Relaxed point defects in YAl3N4 (Pmc21)

Each is one defect in a periodic cell, named by the atoms that it adds and removes. Nearby atoms may have rearranged, and its site needn't be the most stable one. Unless it was free, the lattice is the bulk crystal's, which may come from another functional.

Be in place of one Al atom (Al23BeN32Y8, charge -1), loosely relaxed in r2SCAN:
64
Lattice="6.7755 5.5686 -5.0751 6.7755 -5.5686 -5.0751 -6.7755 5.5686 -5.0751" pbc="T T T"
Y 6.748 4.479 -12.701
N 8.719 3.624 -12.152
N 3.278 6.427 -12.178
N 4.818 3.595 -12.147
Al 10.135 0.957 -10.271
Al 1.89 3.679 -10.267
Al 4.956 3.709 -10.276
Al 8.595 3.712 -10.283
Al 3.372 6.525 -10.259
Al 1.822 9.281 -10.296
Al 3.397 0.965 -10.231
Y 6.771 1.029 -10.216
Y -0.005 6.615 -10.134
Y 0.024 1.196 -9.963
N -0.002 4.307 -9.992
N 6.776 4.44 -9.991
N 0.006 9.986 -9.996
N 4.878 1.95 -9.628
N 8.673 1.947 -9.631
N 3.404 4.715 -9.641
N 1.931 7.532 -9.624
N 2.031 1.99 -9.507
Al -1.995 1.855 -7.759
Al 8.548 1.874 -7.752
Be 2.301 2.046 -7.849
Al -1.862 7.422 -7.751
Al 1.845 7.446 -7.753
Al 10.159 -0.955 -7.716
Al 3.366 -0.906 -7.724
Al 4.99 1.874 -7.747
Al 3.406 4.611 -7.721
Y 6.784 -1.164 -7.622
Y 0.031 4.281 -7.628
Y 6.779 4.609 -7.607
N -0.302 1.097 -7.487
N -0.002 6.677 -7.494
N 6.771 1.134 -7.437
N 8.747 -1.959 -7.056
N 4.797 -1.924 -7.097
N 3.433 0.915 -7.134
N 2.027 3.532 -7.086
N -2.002 3.609 -7.072
N 4.877 3.64 -7.098
N 8.688 3.631 -7.102
N -3.398 6.432 -7.086
N 3.373 6.43 -7.112
Al 4.885 -1.866 -5.232
Al 3.386 0.975 -5.221
Y 0.009 1.19 -5.238
Al -1.886 3.682 -5.209
Al 1.899 3.654 -5.229
Al 4.959 3.714 -5.221
N 0.011 4.3 -4.951
N 4.748 -3.58 -4.561
N 3.373 -0.843 -4.579
N 4.835 1.964 -4.552
N -3.403 4.707 -4.572
N 3.398 4.706 -4.569
N -1.96 1.939 -4.531
N 1.961 1.936 -4.511
Al 3.368 -0.941 -2.651
Al -1.85 1.886 -2.653
Al 1.843 1.875 -2.65
N -0.007 1.297 -2.286

Be in place of one Al atom (Al23BeN32Y8, charge +1), loosely relaxed in r2SCAN:
64
Lattice="6.7755 5.5686 -5.0751 6.7755 -5.5686 -5.0751 -6.7755 5.5686 -5.0751" pbc="T T T"
Y 6.749 4.496 -12.63
N 8.701 3.577 -12.174
N 3.374 6.445 -12.186
N 4.796 3.624 -12.143
Al 10.15 1.015 -10.266
Al 1.847 3.705 -10.28
Al 4.91 3.707 -10.278
Al 8.626 3.706 -10.301
Al 3.379 6.487 -10.278
Al 1.831 9.221 -10.291
Al 3.378 0.913 -10.203
Y 6.763 1.041 -10.174
N -0.019 4.458 -10.032
N 6.774 4.458 -10.025
N -0.082 9.829 -9.957
N 1.883 7.446 -9.669
N 1.922 1.941 -9.613
N 4.836 1.941 -9.613
N 8.677 1.961 -9.616
N 3.376 4.687 -9.639
Al 1.82 7.424 -7.792
Al 3.377 -0.99 -7.715
Al 10.155 -0.919 -7.712
Al 4.89 1.85 -7.734
Al -1.853 1.87 -7.725
Al 1.868 1.851 -7.735
Al 8.602 1.872 -7.726
Y -0.01 4.41 -7.68
Y 6.76 4.415 -7.675
Al 3.379 4.613 -7.734
Al -1.97 7.44 -7.659
Y 6.775 -1.086 -7.561
N -0.115 6.762 -7.54
N 0.009 1.229 -7.412
N 6.745 1.217 -7.41
N 4.826 -1.992 -7.096
N 8.736 -1.943 -7.07
N 3.378 0.814 -7.095
N -1.958 3.625 -7.081
N 1.956 3.606 -7.072
N 4.8 3.605 -7.07
N 8.712 3.627 -7.083
N 3.377 6.434 -7.125
N -3.399 6.388 -7.018
Be 3.376 0.713 -5.349
Al 4.9 -1.865 -5.224
Al -1.855 3.652 -5.215
Al 1.943 3.763 -5.22
Al 4.816 3.765 -5.217
Y 6.766 -4.519 -5.098
Y 0.157 1.204 -5.038
Y 6.595 1.204 -5.034
N 0.065 4.25 -4.886
N 3.376 -0.857 -4.605
N -1.903 1.879 -4.592
N -3.399 4.648 -4.554
N 3.378 4.8 -4.557
N 4.846 -3.609 -4.538
N 2.567 2.024 -4.471
N 4.19 2.023 -4.471
Al 3.379 -0.951 -2.672
Al -1.845 1.856 -2.715
Al 1.953 1.873 -2.586
N 0.097 1.198 -2.468

Be in place of one Al atom (Al23BeN32Y8, charge +3, atomic moments summing to 1.5 μB), loosely relaxed in r2SCAN:
64
Lattice="6.7755 5.5686 -5.0751 6.7755 -5.5686 -5.0751 -6.7755 5.5686 -5.0751" pbc="T T T"
Y 6.788 4.409 -12.747
N 8.731 3.64 -12.151
N 3.34 6.477 -12.171
N 4.849 3.623 -12.149
Al 3.459 0.963 -10.264
Al 10.157 0.977 -10.251
Al 1.876 3.698 -10.337
Al 4.985 3.702 -10.298
Al 8.655 3.729 -10.275
Al 3.386 6.604 -10.28
Al 1.904 9.309 -10.292
Y 6.813 1.117 -10.197
Y 0.02 6.691 -10.089
N 0.051 4.335 -9.982
N 6.796 4.387 -9.984
N 0.002 9.994 -10.038
N 3.386 4.747 -9.701
N 2.028 1.98 -9.577
N 4.88 1.977 -9.626
N 8.734 1.978 -9.61
N 1.966 7.578 -9.608
Be 2.285 1.645 -8.017
Al 3.684 4.866 -7.898
Al 4.941 1.896 -7.762
Al -2.086 1.988 -7.795
Al -1.858 7.439 -7.757
Al 1.871 7.475 -7.754
Al 3.407 -0.945 -7.728
Al 10.224 -0.892 -7.669
Al 8.589 1.907 -7.742
Y 0.122 4.387 -7.586
Y 6.805 4.403 -7.571
Y 6.715 -0.96 -7.517
N -0.27 1.191 -7.455
N 0.032 6.711 -7.483
N 6.768 1.323 -7.409
N 8.716 -1.917 -7.21
N 0.749 1.963 -7.222
N 4.835 -1.932 -7.062
N 3.449 0.879 -7.148
N 4.685 3.643 -7.079
N 8.793 3.647 -7.086
N -1.859 3.701 -7.105
N -3.361 6.453 -7.084
N 3.391 6.473 -7.103
Al 4.922 -1.847 -5.194
Al 3.42 0.981 -5.223
Al -1.811 3.72 -5.199
Al 4.893 3.73 -5.2
Y 6.8 -4.41 -5.135
Y 0.049 1.092 -4.974
N 0.105 4.349 -4.894
N 4.828 -3.6 -4.552
N 3.418 -0.827 -4.575
N -1.925 1.975 -4.55
Al 1.852 3.729 -4.562
N -3.329 4.726 -4.57
N 2.009 1.932 -4.491
N 4.843 1.993 -4.548
N 3.408 4.752 -4.527
Al 3.423 -0.889 -2.663
Al -1.812 1.935 -2.68
Al 1.887 1.825 -2.634
N 0.014 1.179 -2.394

Be in place of one Al atom (Al23BeN32Y8, atomic moments summing to 0.8 μB), loosely relaxed in r2SCAN:
64
Lattice="6.7755 5.5686 -5.0751 6.7755 -5.5686 -5.0751 -6.7755 5.5686 -5.0751" pbc="T T T"
Y 6.761 4.463 -12.696
N 4.823 3.604 -12.155
N 8.737 3.613 -12.15
N 3.287 6.425 -12.173
Al 10.127 0.93 -10.283
Al 1.887 3.693 -10.266
Al 4.95 3.718 -10.282
Al 8.604 3.716 -10.273
Al 3.368 6.524 -10.253
Al 1.819 9.281 -10.298
Al 3.402 0.946 -10.248
Y 6.771 1.043 -10.171
Y -0.006 6.611 -10.138
Y 0.025 1.226 -9.969
N -0.008 4.287 -10
N 6.781 4.438 -10.005
N 0.008 10.012 -9.997
N 8.695 1.948 -9.63
N 4.853 1.956 -9.626
N 3.401 4.711 -9.638
N 1.925 7.531 -9.625
N 2.049 1.984 -9.5
Al -2.011 1.874 -7.751
Be 2.309 2.046 -7.836
Al -1.854 7.424 -7.751
Al 1.84 7.429 -7.755
Al 10.164 -0.951 -7.723
Al 3.364 -0.893 -7.738
Al 4.985 1.874 -7.742
Al 8.555 1.87 -7.747
Al 3.404 4.602 -7.72
Y 6.777 -1.202 -7.618
Y 0.033 4.334 -7.62
Y 6.777 4.619 -7.603
N -0.301 1.098 -7.522
N 6.774 1.114 -7.456
N 0.001 6.696 -7.462
N 8.754 -1.955 -7.056
N 4.767 -1.936 -7.089
N 3.433 0.911 -7.129
N 2.016 3.526 -7.089
N -1.994 3.616 -7.078
N 4.881 3.637 -7.097
N 8.683 3.629 -7.105
N -3.396 6.434 -7.092
N 3.372 6.421 -7.116
Al 4.882 -1.859 -5.221
Al 3.391 0.975 -5.216
Y 0.011 1.192 -5.232
Al -1.885 3.682 -5.212
Al 1.898 3.652 -5.229
Al 4.962 3.716 -5.218
N 0.009 4.303 -4.956
N 4.73 -3.595 -4.556
N 3.375 -0.845 -4.573
N 4.842 1.963 -4.55
N -3.402 4.704 -4.578
N 3.396 4.698 -4.571
N -1.958 1.937 -4.536
N 1.959 1.932 -4.512
Al -1.86 1.874 -2.662
Al 1.849 1.874 -2.654
Al 3.366 -0.939 -2.65
N -0.009 1.318 -2.29

Be in place of one Al atom (Al23BeN32Y8, charge +2, atomic moments summing to 0.8 μB), loosely relaxed in r2SCAN:
64
Lattice="6.7755 5.5686 -5.0751 6.7755 -5.5686 -5.0751 -6.7755 5.5686 -5.0751" pbc="T T T"
Y 6.793 4.459 -12.74
N 4.852 3.627 -12.159
N 8.726 3.645 -12.155
N 3.339 6.475 -12.176
Al 3.458 0.967 -10.258
Al 10.15 0.978 -10.251
Al 1.879 3.685 -10.339
Al 5.004 3.707 -10.306
Al 8.635 3.734 -10.279
Al 3.388 6.603 -10.284
Al 1.883 9.304 -10.3
Y 6.806 1.099 -10.216
Y 0.029 1.165 -10.151
Y 0.018 6.681 -10.072
N 0.045 4.325 -9.989
N 6.796 4.424 -9.993
N -0.003 9.974 -10.044
N 3.391 4.746 -9.71
N 2.04 1.979 -9.592
N 4.89 1.981 -9.629
N 8.719 1.976 -9.619
N 1.968 7.574 -9.612
Be 2.21 1.676 -7.976
Al 3.675 4.861 -7.902
Al -2.011 1.941 -7.769
Al 4.945 1.895 -7.762
Al -1.849 7.439 -7.757
Al 1.858 7.478 -7.755
Al 3.4 -0.937 -7.728
Al 10.22 -0.896 -7.673
Al 8.585 1.911 -7.746
N -0.196 1.179 -7.569
Y 0.122 4.307 -7.59
Y 6.808 4.439 -7.589
Y 6.715 -0.98 -7.501
N 0.036 6.694 -7.485
N 6.77 1.3 -7.396
N 8.718 -1.92 -7.207
N 3.449 0.882 -7.152
N 0.804 2.073 -7.154
N 4.823 -1.937 -7.062
N 4.696 3.647 -7.087
N -1.867 3.684 -7.089
N 8.786 3.654 -7.094
N -3.353 6.45 -7.084
N 3.386 6.474 -7.106
Al 4.913 -1.859 -5.194
Al 3.413 0.977 -5.228
Al -1.818 3.725 -5.185
Al 4.908 3.72 -5.209
Y 0.049 1.168 -5.085
N 0.086 4.36 -4.843
N 3.413 -0.834 -4.577
N 4.837 1.985 -4.55
N -3.345 4.724 -4.572
N 4.81 -3.603 -4.546
N 2.011 1.921 -4.472
N -1.93 1.976 -4.541
Al 1.841 3.716 -4.549
N 3.406 4.744 -4.536
Al 3.43 -0.898 -2.662
Al -1.793 1.928 -2.674
Al 1.871 1.815 -2.622
N 0.012 1.182 -2.362
